Relaxed surfaces of PbSnP4N8 (Pc)

Miller indices refer to the conventional cell with roughly a = 4.8 Å, b = 7.8 Å, c = 9.7 Å, beta = 90.0°. A slab's termination, or an adsorbate's site, needn't be the most stable one. Unless it was free, the lattice is the bulk crystal's, which may come from another functional.

A (011) slab (32 N, 16 P, 4 Pb and 4 Sn atoms), relaxed in r2SCAN+rVV10 with the first 22 atoms held:
56
Lattice="4.8127 0 0 0.0541 12.3991 0 0 0 26.8233" pbc="T T F"
N 0.631 11.579 11.1
N 3.182 3.408 11.256
N 2.643 0.75 11.358
N 0.76 9.135 11.581
N 2.67 7.189 11.656
P 1.085 7.573 11.77
P 3.456 2 11.975
N 0.225 1.589 12.11
Pb 3.507 10.994 12.276
N 0.604 7.1 13.246
Sn 1.02 3.368 13.262
N 2.954 2.374 13.505
Pb 3.48 5.826 13.561
N 2.643 7.889 14.687
Sn 1.047 10.754 14.74
P 1.073 7.477 14.766
P 3.44 1.891 14.994
N 3.155 0.322 15.136
N 0.223 2.301 15.075
N 0.25 8.753 15.39
N 0.733 6.102 15.527
N 2.981 10.301 15.658
Sn 1.078 10.526 7.01
N 2.955 9.912 7.435
Sn 1.299 6.411 8.507
N 2.587 3.048 8.663
P 3.424 9.498 8.876
N 0.257 9.823 9.018
P 1.14 2.729 9.14
N 3.129 7.869 9.095
N 0.171 3.945 9.236
N 0.706 1.286 9.508
N 2.945 5.482 9.623
P 3.413 3.937 9.731
N 2.681 10.314 10.107
P 3.504 6.87 10.303
P 1.097 10.166 10.391
N 0.278 6.683 10.629
P 1.063 0.693 10.972
P 3.472 8.769 15.781
N 2.627 2.775 16.113
P 3.489 11.718 16.351
P 1.043 2.602 16.456
N 0.254 11.509 16.692
P 0.996 5.551 17.026
N 0.548 4.001 17.148
N 3.171 8.23 17.293
N 2.575 5.563 17.52
N 0.672 1.584 17.648
P 3.563 6.766 17.635
N 2.662 12.069 17.711
P 1.026 12.373 17.907
N 0.179 6.405 18.143
Pb 3.563 3.125 18.322
N 0.617 11.942 19.365
Pb 3.478 11.074 19.687

A (010) slab (32 N, 16 P, 4 Pb and 4 Sn atoms), relaxed in r2SCAN+rVV10:
56
Lattice="4.8127 0 0 0.0541 9.6707 0 0 0 28.8452" pbc="T T F"
Sn 1.061 3.655 7.118
N 2.968 2.995 7.176
N 3.297 0.345 7.302
N 0.244 7.906 7.697
P 3.689 8.647 7.898
P 3.446 1.788 8.065
N 0.244 2.063 8.436
N 2.668 7.772 8.716
P 1.084 8.043 9.078
N 2.663 1.637 9.519
Pb 3.609 5.484 9.459
P 1.08 1.334 9.65
N 0.746 9.434 9.829
N 0.671 6.772 10.006
N 0.621 1.909 11.12
N 0.794 4.546 11.108
P 1.152 6.093 11.407
Pb 3.476 0.748 11.627
N 2.729 6.438 11.592
P 1.108 3.208 11.958
N 2.696 2.993 12.291
N 0.33 6.677 12.702
P 3.542 6.42 13.013
N 0.285 3.181 13.4
Sn 1.111 8.67 13.429
P 3.513 3.569 13.56
N 3.239 5.115 13.888
N 3.048 7.731 13.86
N 3.212 0.28 14.957
N 3.021 2.896 14.985
P 3.54 8.405 15.286
Sn 1.084 3.835 15.417
N 0.312 8.017 15.445
P 3.515 1.585 15.832
N 0.303 1.842 16.143
N 2.723 7.828 16.554
P 1.135 8.044 16.887
Pb 3.503 5.583 17.218
N 2.702 1.603 17.253
P 1.125 1.258 17.438
N 0.648 6.744 17.725
N 0.821 9.381 17.737
N 0.643 1.937 18.839
N 0.719 4.598 19.017
P 1.108 6.169 19.195
N 2.69 6.473 19.326
Pb 3.582 0.649 19.387
P 1.057 3.208 19.768
N 2.641 2.937 20.13
N 0.271 6.898 20.409
P 3.473 6.624 20.78
P 3.662 3.812 20.947
N 0.217 3.071 21.148
N 3.324 5.18 21.544
N 2.995 7.831 21.669
Sn 1.088 8.49 21.727

A (011) slab (32 N, 16 P, 4 Pb and 4 Sn atoms), relaxed in r2SCAN+rVV10 with the first 21 atoms held:
56
Lattice="4.8127 0 0 0.0541 12.3991 0 0 0 25.3985" pbc="T T F"
P 1.085 2.717 10.345
P 3.511 9.543 10.55
N 0.279 9.132 10.685
Pb 3.507 6.138 10.851
N 0.604 2.244 11.821
Sn 1.074 10.911 11.837
Pb 3.48 0.97 12.136
N 3.008 9.917 12.08
P 1.073 2.621 13.341
N 2.643 3.032 13.262
Sn 1.047 5.897 13.315
P 3.494 9.434 13.569
N 3.209 7.865 13.711
N 0.277 9.843 13.65
N 0.25 3.896 13.965
N 0.733 1.246 14.102
N 2.981 5.445 14.233
P 3.467 3.887 14.382
N 2.67 10.342 14.646
P 3.484 6.858 14.93
P 1.1 10.176 15.03
Sn 1.092 1.224 7.106
N 2.675 10.611 7.118
N 0.219 4.829 7.58
N 3.024 3.022 7.692
P 1.258 10.273 7.671
N 0.271 11.503 7.726
P 3.54 4.491 7.829
N 2.963 0.596 8.108
N 0.783 8.882 8.096
P 3.499 11.443 8.241
N 2.595 5.611 8.355
P 3.462 1.952 8.874
P 1.061 5.334 8.884
N 0.244 1.831 9.171
N 0.586 6.728 9.551
P 1.111 8.246 9.56
N 3.259 10.909 9.722
N 2.682 8.274 9.964
N 0.881 4.296 10.096
N 2.662 2.29 10.209
N 0.271 6.667 15.187
P 1.059 0.751 15.616
N 0.643 11.584 15.714
N 2.649 0.793 15.938
N 3.248 3.439 15.874
N 0.759 9.119 16.172
N 2.674 7.198 16.266
P 1.042 7.531 16.451
P 3.416 2.066 16.695
N 0.21 1.548 16.775
Pb 3.506 11.099 16.858
N 0.603 7.011 17.863
N 2.964 2.274 18.203
Pb 3.483 6.063 18.189
Sn 1.048 2.11 18.804

A (021) slab (48 N, 24 P, 6 Pb and 6 Sn atoms), relaxed in r2SCAN+rVV10 with the first 38 atoms held:
84
Lattice="4.8127 0 0 0.1082 20.84 0 0 0 27.2604" pbc="T T F"
P 3.467 0.819 11.263
P 1.166 18.282 11.495
N 2.981 2.354 11.572
N 3.209 4.821 11.775
Pb 3.534 10.545 11.867
N 0.658 11.856 11.935
N 2.751 18.192 11.886
P 3.494 6.363 12.095
Pb 3.561 15.864 12.138
N 0.277 6.732 12.292
P 3.484 3.503 12.649
N 3.29 20.765 12.56
N 0.334 18.777 12.849
P 3.565 19.209 12.839
N 0.252 3.184 12.941
N 2.67 6.92 13.39
P 1.127 11.775 13.5
N 2.697 12.191 13.544
P 1.1 6.649 13.709
N 0.787 10.238 13.828
N 2.67 3.427 14.041
P 1.085 3.761 14.262
Sn 1.101 14.918 14.426
N 3.062 19.123 14.412
N 0.76 5.311 14.534
N 0.304 12.814 14.467
Sn 1.128 20.144 14.468
N 0.631 7.789 14.784
P 3.521 12.684 14.864
P 1.112 9.306 15.096
N 3.035 14.218 15.173
N 3.263 16.685 15.376
Pb 3.48 1.57 15.468
N 0.604 2.881 15.536
N 2.697 9.217 15.486
Pb 3.507 6.888 15.739
P 3.548 18.228 15.696
N 0.331 18.596 15.893
Sn 1.139 17.046 6.925
N 3.021 16.36 7.185
N 3.342 13.916 8.239
P 3.51 15.556 8.43
N 0.316 15.897 8.677
P 3.677 12.863 9.285
N 0.227 12.088 9.387
N 2.731 15.881 9.866
N 2.654 0.298 9.959
P 1.144 15.678 10.064
N 0.815 19.247 10.242
P 1.312 20.708 10.317
N 2.656 12.339 10.376
Sn 1.141 7.787 10.477
P 1.068 12.731 10.612
N 0.24 1.008 10.799
Sn 1.164 3.327 10.799
N 3.034 7.206 10.805
N 0.737 14.29 10.836
N 0.676 16.773 11.206
P 3.687 10.294 16.044
N 3.244 11.773 16.179
P 3.549 15.372 16.253
N 0.298 9.8 16.425
N 0.32 15.082 16.5
N 2.735 18.773 17.009
P 1.073 2.857 17.103
N 2.656 3.182 17.115
P 1.156 18.489 17.307
N 0.686 1.326 17.506
N 2.725 15.307 17.649
P 1.093 15.565 17.923
N 0.236 3.972 17.986
N 0.796 17.17 18.138
P 3.429 3.863 18.41
N 0.677 19.644 18.361
Sn 1.043 5.938 18.575
P 1.002 0.327 18.737
N 2.955 5.319 18.783
N 2.587 0.196 19.18
N 0.682 14.721 19.186
Pb 3.523 13.857 19.33
Pb 3.639 18.619 19.275
P 3.599 1.321 19.612
N 3.248 2.811 19.658
N 0.168 0.735 20.066

A (110) slab (48 N, 24 P, 6 Pb and 6 Sn atoms), relaxed in r2SCAN+rVV10 with the first 28 atoms held:
84
Lattice="9.131 0 0 0.0285 9.6709 0 0 0 26.3183" pbc="T T F"
N 6.687 6.633 11.312
N 2.12 7.75 11.3
Sn 1.066 5.782 11.575
Pb 5.723 8.887 11.677
P 2.28 1.564 12.383
N 7.845 1.87 12.405
N 3.26 2.856 12.432
P 6.859 3.178 12.371
N 3.156 0.227 12.539
N 7.75 4.49 12.595
P 7.332 6.038 12.666
P 2.778 8.348 12.679
N 8.81 6.702 12.995
N 4.233 7.689 13.027
N 4.173 5.059 13.16
N 8.694 9.323 13.171
P 8.793 1.198 13.581
N 1.165 1.787 13.558
N 5.746 2.904 13.557
P 4.221 3.509 13.583
P 4.707 6.393 13.88
N 6.369 6.437 13.932
P 0.153 8.007 13.866
N 1.784 7.972 13.908
Sn 5.96 0.932 14.619
Pb 1.275 4.037 14.59
N 8.089 1.596 15.007
N 3.56 3.131 15.018
Sn 3.356 6.246 6.879
N 0.315 6.942 7.197
N 4.78 7.588 7.201
Pb 8.419 8.796 7.412
N 1.002 4.582 8.241
N 5.573 0.188 8.286
N 1.206 1.898 8.382
N 5.804 2.847 8.398
P 0.745 6.215 8.496
P 5.302 8.23 8.517
P 5.009 1.543 8.708
P 0.457 3.232 8.692
N 2.304 6.598 8.986
N 6.836 7.798 8.986
N 6.666 5.148 9.096
N 2.077 9.26 9.075
P 2.158 1.126 9.445
N 3.645 1.816 9.454
N 8.248 2.957 9.497
P 6.72 3.625 9.472
P 7.272 6.452 9.787
P 2.735 7.969 9.778
N 8.934 6.397 9.871
N 4.361 8.057 9.878
Sn 8.494 0.891 10.527
Pb 3.84 4.188 10.517
N 1.487 1.552 10.924
N 6.086 3.191 10.939
N 4.136 6.648 15.4
N 8.72 7.7 15.396
Sn 7.559 5.569 15.692
Pb 3.086 9.04 15.732
P 8.912 1.51 16.438
P 4.372 3.222 16.426
N 0.708 0.181 16.529
N 5.381 1.932 16.467
N 0.796 2.772 16.502
N 5.314 4.535 16.565
P 4.767 6.031 16.755
P 0.216 8.35 16.755
N 6.226 6.756 17.112
N 1.646 7.655 17.198
N 1.306 4.998 17.537
N 7.803 1.554 17.629
N 3.28 3.121 17.638
P 2.212 6.245 17.565
P 6.754 8.17 17.553
N 5.808 9.385 17.603
P 6.168 1.357 17.798
P 1.625 3.355 17.791
N 8.268 8.166 17.938
N 3.729 6.265 17.96
N 5.744 1.94 19.187
N 1.254 2.832 19.22
Sn 4.082 3.02 19.716
Pb 8.632 1.737 19.82
